Relaxed structures from a DFT study of AlH(Me-amd) adsorbed on Al-terminated RuAl(100)

They can include metastable forms and reference structures, such as a clean host or a free molecule. Learned potentials proposed many of the starting structures, and made any amorphous part.

A slab (Al49C4H10N2Ru36), relaxed in rev-vdW-DF2 with the first 48 atoms held:
101
Lattice="10.7907 0 0 -4.1503 9.9606 0 0 0 27.5" pbc="T T F"
Al 0 0 6
Al 4.15 0.83 6
Al 8.3 1.66 6
Al 1.66 2.49 6
Al 5.81 3.32 6
Al -0.83 4.15 6
Al 3.32 4.98 6
Al 7.471 5.81 6
Al 0.83 6.64 6
Al 4.98 7.471 6
Al -1.66 8.3 6
Al 2.49 9.131 6
Ru 2.075 0.415 7.496
Ru 6.225 1.245 7.496
Ru -0.415 2.075 7.496
Ru 3.735 2.905 7.496
Ru 7.886 3.735 7.496
Ru 1.245 4.565 7.496
Ru 5.395 5.395 7.496
Ru -1.245 6.225 7.496
Ru 2.905 7.056 7.496
Ru 7.055 7.886 7.496
Ru 0.415 8.716 7.496
Ru 4.565 9.546 7.496
Al 0 0 8.993
Al 4.15 0.83 8.993
Al 8.3 1.66 8.993
Al 1.66 2.49 8.993
Al 5.81 3.32 8.993
Al -0.83 4.15 8.993
Al 3.32 4.98 8.993
Al 7.471 5.81 8.993
Al 0.83 6.64 8.993
Al 4.98 7.471 8.993
Al -1.66 8.3 8.993
Al 2.49 9.131 8.993
Ru 2.075 0.415 10.489
Ru 6.225 1.245 10.489
Ru -0.415 2.075 10.489
Ru 3.735 2.905 10.489
Ru 7.886 3.735 10.489
Ru 1.245 4.565 10.489
Ru 5.395 5.395 10.489
Ru -1.245 6.225 10.489
Ru 2.905 7.056 10.489
Ru 7.055 7.886 10.489
Ru 0.415 8.716 10.489
Ru 4.565 9.546 10.489
Al 4.151 0.834 11.958
Al 8.297 1.674 11.957
Al 1.662 2.502 11.967
Al 5.807 3.353 11.999
Al -0.827 4.15 11.975
Al 3.348 4.987 12
Al 7.449 5.801 12.003
Al 0.832 6.631 11.966
Al 4.981 7.445 11.994
Al -1.671 8.292 11.963
Al 2.484 9.125 11.963
Al 6.642 9.951 11.959
Ru 2.067 0.409 13.494
Ru 6.217 1.258 13.513
Ru -0.404 2.07 13.513
Ru 3.742 2.915 13.508
Ru 7.871 3.729 13.537
Ru -1.243 6.222 13.514
Ru 2.9 7.038 13.53
Ru 7.043 7.87 13.527
Ru 0.399 8.712 13.505
Ru 4.559 9.562 13.48
Ru 1.265 4.567 13.556
Ru 5.408 5.411 13.692
Al 4.132 0.832 14.753
Al 8.304 1.658 14.763
Al 1.685 2.478 14.786
Al -0.834 4.14 14.782
Al 0.83 6.649 14.784
Al -1.682 8.294 14.787
Al 2.481 9.136 14.752
Al 6.634 9.944 14.778
Al 5.801 3.28 14.939
Al 3.335 4.947 14.923
Al 7.573 5.797 14.93
Al 4.922 7.586 14.865
Al 5.669 5.761 16.604
H 4.962 7.358 16.609
N 5.404 3.142 16.961
N 3.875 4.856 17.04
H 7.115 2 17.314
H 2.776 6.584 17.444
H 5.613 1.071 17.489
C 4.287 3.622 17.494
C 6.079 2.055 17.677
H 1.863 5.088 17.745
C 2.855 5.562 17.838
H 3.741 1.866 18.609
C 3.573 2.949 18.623
H 2.494 3.138 18.563
H 6.107 2.244 18.761
H 3.137 5.618 18.901
H 3.921 3.337 19.598

A slab (Al49C4H10N2Ru36), relaxed in rev-vdW-DF2 with the first 48 atoms held:
101
Lattice="10.7907 0 0 -4.1503 9.9606 0 0 0 27.5" pbc="T T F"
Al 0 0 6
Al 4.15 0.83 6
Al 8.3 1.66 6
Al 1.66 2.49 6
Al 5.81 3.32 6
Al -0.83 4.15 6
Al 3.32 4.98 6
Al 7.471 5.81 6
Al 0.83 6.64 6
Al 4.98 7.471 6
Al -1.66 8.3 6
Al 2.49 9.131 6
Ru 2.075 0.415 7.496
Ru 6.225 1.245 7.496
Ru -0.415 2.075 7.496
Ru 3.735 2.905 7.496
Ru 7.886 3.735 7.496
Ru 1.245 4.565 7.496
Ru 5.395 5.395 7.496
Ru -1.245 6.225 7.496
Ru 2.905 7.056 7.496
Ru 7.055 7.886 7.496
Ru 0.415 8.716 7.496
Ru 4.565 9.546 7.496
Al 0 0 8.993
Al 4.15 0.83 8.993
Al 8.3 1.66 8.993
Al 1.66 2.49 8.993
Al 5.81 3.32 8.993
Al -0.83 4.15 8.993
Al 3.32 4.98 8.993
Al 7.471 5.81 8.993
Al 0.83 6.64 8.993
Al 4.98 7.471 8.993
Al -1.66 8.3 8.993
Al 2.49 9.131 8.993
Ru 2.075 0.415 10.489
Ru 6.225 1.245 10.489
Ru -0.415 2.075 10.489
Ru 3.735 2.905 10.489
Ru 7.886 3.735 10.489
Ru 1.245 4.565 10.489
Ru 5.395 5.395 10.489
Ru -1.245 6.225 10.489
Ru 2.905 7.056 10.489
Ru 7.055 7.886 10.489
Ru 0.415 8.716 10.489
Ru 4.565 9.546 10.489
Al 10.783 0.013 11.957
Al 4.155 0.835 11.963
Al 8.301 1.672 11.967
Al 1.653 2.517 11.994
Al 5.815 3.323 11.974
Al -0.803 4.156 12.001
Al 3.298 4.979 12.003
Al 7.474 5.799 11.966
Al 0.838 6.612 12
Al 4.965 7.463 11.963
Al -1.655 8.29 11.953
Al 2.485 9.126 11.962
Ru 2.071 0.4 13.476
Ru 6.229 1.248 13.516
Ru -0.424 2.094 13.532
Ru 3.726 2.913 13.524
Ru 5.401 5.399 13.515
Ru -1.237 6.221 13.509
Ru 2.885 7.053 13.536
Ru 7.04 7.886 13.493
Ru 0.414 8.707 13.52
Ru 4.561 9.546 13.497
Ru 7.902 3.74 13.559
Ru 1.262 4.558 13.692
Al -1.679 8.296 14.748
Al 10.785 0.005 14.763
Al 4.139 0.833 14.762
Al 8.308 1.65 14.789
Al 5.797 3.323 14.788
Al 7.487 5.83 14.781
Al 4.963 7.474 14.78
Al 2.493 9.131 14.77
Al 1.657 2.365 14.863
Al -0.83 4.187 14.924
Al 3.411 5.03 14.927
Al 0.802 6.676 14.94
H 1.605 2.588 16.607
Al 1.64 4.336 16.605
N -0.365 4.477 17.035
N 0.385 6.649 16.961
H 1.527 8.36 17.32
H -0.712 2.459 17.442
C -0.462 5.776 17.491
H -0.217 8.643 17.488
C 0.589 7.912 17.679
C -1.031 3.432 17.837
H 8.662 3.488 17.751
H 8.48 5.536 18.548
C -1.383 6.119 18.619
H -1.636 7.185 18.615
H 0.681 7.745 18.763
H -0.743 3.49 18.899
H -0.919 5.88 19.594

A slab (Al49C4H10N2Ru36), relaxed in rev-vdW-DF2 with the first 48 atoms held:
101
Lattice="10.7907 0 0 -4.1503 9.9606 0 0 0 27.5" pbc="T T F"
Al 0 0 6
Al 4.15 0.83 6
Al 8.3 1.66 6
Al 1.66 2.49 6
Al 5.81 3.32 6
Al -0.83 4.15 6
Al 3.32 4.98 6
Al 7.471 5.81 6
Al 0.83 6.64 6
Al 4.98 7.471 6
Al -1.66 8.3 6
Al 2.49 9.131 6
Ru 2.075 0.415 7.496
Ru 6.225 1.245 7.496
Ru -0.415 2.075 7.496
Ru 3.735 2.905 7.496
Ru 7.886 3.735 7.496
Ru 1.245 4.565 7.496
Ru 5.395 5.395 7.496
Ru -1.245 6.225 7.496
Ru 2.905 7.056 7.496
Ru 7.055 7.886 7.496
Ru 0.415 8.716 7.496
Ru 4.565 9.546 7.496
Al 0 0 8.993
Al 4.15 0.83 8.993
Al 8.3 1.66 8.993
Al 1.66 2.49 8.993
Al 5.81 3.32 8.993
Al -0.83 4.15 8.993
Al 3.32 4.98 8.993
Al 7.471 5.81 8.993
Al 0.83 6.64 8.993
Al 4.98 7.471 8.993
Al -1.66 8.3 8.993
Al 2.49 9.131 8.993
Ru 2.075 0.415 10.489
Ru 6.225 1.245 10.489
Ru -0.415 2.075 10.489
Ru 3.735 2.905 10.489
Ru 7.886 3.735 10.489
Ru 1.245 4.565 10.489
Ru 5.395 5.395 10.489
Ru -1.245 6.225 10.489
Ru 2.905 7.056 10.489
Ru 7.055 7.886 10.489
Ru 0.415 8.716 10.489
Ru 4.565 9.546 10.489
Al 4.157 0.803 11.994
Al 8.3 1.649 11.967
Al 1.655 2.485 11.963
Al 5.818 3.308 11.957
Al -0.825 4.155 11.962
Al 3.315 4.991 11.953
Al 7.486 5.817 11.963
Al 0.822 6.669 12
Al 4.976 7.482 11.966
Al -1.638 8.302 12.004
Al 2.463 9.125 12.001
Al 6.635 9.958 11.974
Ru 2.084 0.408 13.524
Ru 6.234 1.227 13.532
Ru -0.419 2.072 13.517
Ru 3.739 2.921 13.476
Ru 7.889 3.735 13.497
Ru 1.246 4.574 13.52
Ru 5.41 5.396 13.493
Ru -1.225 6.229 13.536
Ru 2.897 7.06 13.51
Ru 7.05 7.881 13.514
Ru 4.549 9.541 13.559
Ru 0.397 8.724 13.693
Al 3.339 4.985 14.749
Al 8.293 1.671 14.789
Al 1.671 2.488 14.762
Al 5.816 3.316 14.764
Al -0.833 4.15 14.77
Al 7.488 5.806 14.78
Al 4.965 7.452 14.781
Al -4.137 9.958 14.787
Al 4.153 0.957 14.864
Al 0.858 6.605 14.94
Al -1.753 8.25 14.928
Al 2.491 9.095 14.923
H 4.204 0.732 16.608
Al 0.023 8.944 16.6
N 1.273 6.639 16.963
N 2.028 8.809 17.035
H 0.127 4.933 17.323
H 6.525 0.867 17.439
H 1.87 4.646 17.495
C 2.123 7.511 17.491
C 1.065 5.379 17.682
H 3.792 9.799 17.748
C 2.694 9.855 17.835
H 3.298 6.102 18.614
C 3.04 7.168 18.622
H 3.966 7.754 18.559
H 0.971 5.547 18.766
H 2.407 9.799 18.898
H 2.569 7.398 19.595

A slab (Al49C4H10N2Ru36), relaxed in rev-vdW-DF2 with the first 48 atoms held:
101
Lattice="10.7907 0 0 -4.1503 9.9606 0 0 0 27.5" pbc="T T F"
Al 0 0 6
Al 4.15 0.83 6
Al 8.3 1.66 6
Al 1.66 2.49 6
Al 5.81 3.32 6
Al -0.83 4.15 6
Al 3.32 4.98 6
Al 7.471 5.81 6
Al 0.83 6.64 6
Al 4.98 7.471 6
Al -1.66 8.3 6
Al 2.49 9.131 6
Ru 2.075 0.415 7.496
Ru 6.225 1.245 7.496
Ru -0.415 2.075 7.496
Ru 3.735 2.905 7.496
Ru 7.886 3.735 7.496
Ru 1.245 4.565 7.496
Ru 5.395 5.395 7.496
Ru -1.245 6.225 7.496
Ru 2.905 7.056 7.496
Ru 7.055 7.886 7.496
Ru 0.415 8.716 7.496
Ru 4.565 9.546 7.496
Al 0 0 8.993
Al 4.15 0.83 8.993
Al 8.3 1.66 8.993
Al 1.66 2.49 8.993
Al 5.81 3.32 8.993
Al -0.83 4.15 8.993
Al 3.32 4.98 8.993
Al 7.471 5.81 8.993
Al 0.83 6.64 8.993
Al 4.98 7.471 8.993
Al -1.66 8.3 8.993
Al 2.49 9.131 8.993
Ru 2.075 0.415 10.489
Ru 6.225 1.245 10.489
Ru -0.415 2.075 10.489
Ru 3.735 2.905 10.489
Ru 7.886 3.735 10.489
Ru 1.245 4.565 10.489
Ru 5.395 5.395 10.489
Ru -1.245 6.225 10.489
Ru 2.905 7.056 10.489
Ru 7.055 7.886 10.489
Ru 0.415 8.716 10.489
Ru 4.565 9.546 10.489
Al 4.141 0.853 11.976
Al 8.307 1.647 11.978
Al 1.652 2.481 11.973
Al 5.817 3.309 11.964
Al -0.828 4.152 11.972
Al 3.317 4.999 11.963
Al 7.471 5.824 11.976
Al 0.839 6.616 11.979
Al 5.002 7.485 11.994
Al -1.687 8.296 11.979
Al 2.518 9.13 11.98
Al 6.615 9.948 11.994
Ru 0.413 8.722 13.402
Ru 2.073 0.384 13.532
Ru 6.226 1.21 13.528
Ru -0.42 2.071 13.538
Ru 3.734 2.925 13.481
Ru 7.883 3.725 13.516
Ru 1.247 4.57 13.533
Ru 5.408 5.39 13.516
Ru -1.231 6.248 13.518
Ru 2.896 7.07 13.527
Ru 7.102 7.902 13.607
Ru 4.52 9.536 13.601
Al 10.779 0.006 14.825
Al 8.284 1.661 14.818
Al 1.681 2.483 14.776
Al 5.797 3.295 14.777
Al -0.833 4.176 14.779
Al 3.321 4.997 14.782
Al 7.5 5.801 14.79
Al 4.979 7.451 14.798
Al 4.131 0.889 14.88
Al 0.834 6.648 14.92
Al -1.486 8.296 14.999
Al 2.334 9.062 14.997
C 0.679 7.423 16.803
N -0.712 8.134 16.866
N 1.678 8.624 16.862
Al 0.183 9.828 17.229
H -2.019 6.585 17.575
H 3.487 7.723 17.587
C -1.686 7.61 17.837
H -2.578 8.257 17.82
C 2.776 8.535 17.84
H 3.34 9.482 17.817
H 0.153 5.623 17.866
H 1.879 5.982 17.865
C 0.883 6.444 17.945
H 4.237 0.35 18.764
H -1.304 7.598 18.87
H 2.425 8.38 18.872
H 0.794 6.877 18.957

A slab (Al49C4H10N2Ru36), relaxed in rev-vdW-DF2 with the first 48 atoms held:
101
Lattice="10.7907 0 0 -4.1503 9.9606 0 0 0 27.5" pbc="T T F"
Al 0 0 6
Al 4.15 0.83 6
Al 8.3 1.66 6
Al 1.66 2.49 6
Al 5.81 3.32 6
Al -0.83 4.15 6
Al 3.32 4.98 6
Al 7.471 5.81 6
Al 0.83 6.64 6
Al 4.98 7.471 6
Al -1.66 8.3 6
Al 2.49 9.131 6
Ru 2.075 0.415 7.496
Ru 6.225 1.245 7.496
Ru -0.415 2.075 7.496
Ru 3.735 2.905 7.496
Ru 7.886 3.735 7.496
Ru 1.245 4.565 7.496
Ru 5.395 5.395 7.496
Ru -1.245 6.225 7.496
Ru 2.905 7.056 7.496
Ru 7.055 7.886 7.496
Ru 0.415 8.716 7.496
Ru 4.565 9.546 7.496
Al 0 0 8.993
Al 4.15 0.83 8.993
Al 8.3 1.66 8.993
Al 1.66 2.49 8.993
Al 5.81 3.32 8.993
Al -0.83 4.15 8.993
Al 3.32 4.98 8.993
Al 7.471 5.81 8.993
Al 0.83 6.64 8.993
Al 4.98 7.471 8.993
Al -1.66 8.3 8.993
Al 2.49 9.131 8.993
Ru 2.075 0.415 10.489
Ru 6.225 1.245 10.489
Ru -0.415 2.075 10.489
Ru 3.735 2.905 10.489
Ru 7.886 3.735 10.489
Ru 1.245 4.565 10.489
Ru 5.395 5.395 10.489
Ru -1.245 6.225 10.489
Ru 2.905 7.056 10.489
Ru 7.055 7.886 10.489
Ru 0.415 8.716 10.489
Ru 4.565 9.546 10.489
Al 4.154 0.833 11.973
Al 8.297 1.658 11.955
Al 1.664 2.525 11.989
Al 5.793 3.311 11.966
Al -0.805 4.16 11.997
Al 3.292 4.981 12.003
Al 7.481 5.815 11.964
Al 0.837 6.617 12.004
Al 4.974 7.463 11.963
Al -1.653 8.296 11.966
Al 2.485 9.128 11.973
Al -4.144 9.956 11.953
Ru 2.072 0.418 13.518
Ru 6.222 1.269 13.549
Ru -0.398 2.075 13.481
Ru 3.74 2.932 13.521
Ru 7.833 3.718 13.495
Ru 5.397 5.375 13.495
Ru -1.228 6.218 13.532
Ru 2.906 7.035 13.545
Ru 7.066 7.893 13.518
Ru 0.413 8.708 13.526
Ru 4.575 9.545 13.49
Ru 1.266 4.587 13.71
Al 4.99 7.461 14.745
Al 10.779 0.017 14.79
Al 4.146 0.843 14.772
Al 8.331 1.655 14.755
Al -0.971 4.094 14.825
Al 7.462 5.8 14.762
Al -1.655 8.295 14.792
Al 2.502 9.135 14.763
Al 1.694 2.458 14.851
Al 0.844 6.715 14.949
Al 5.762 3.334 14.969
Al 3.434 4.992 15.014
Al 0.853 4.539 16.61
H 0.824 6.326 16.668
N 5.541 3.393 16.919
N 3.912 5.084 16.947
H 6.967 1.865 17.017
H 3.043 6.989 17.018
C 4.761 4.254 17.585
C 6.389 2.497 17.708
C 3.474 6.261 17.717
H 4.32 6.747 18.231
H 5.801 1.811 18.341
H 7.106 3.043 18.343
H 2.695 6.026 18.463
C 4.862 4.311 19.091
H 5.764 4.867 19.402
H 4.948 3.303 19.511
H 3.992 4.793 19.543
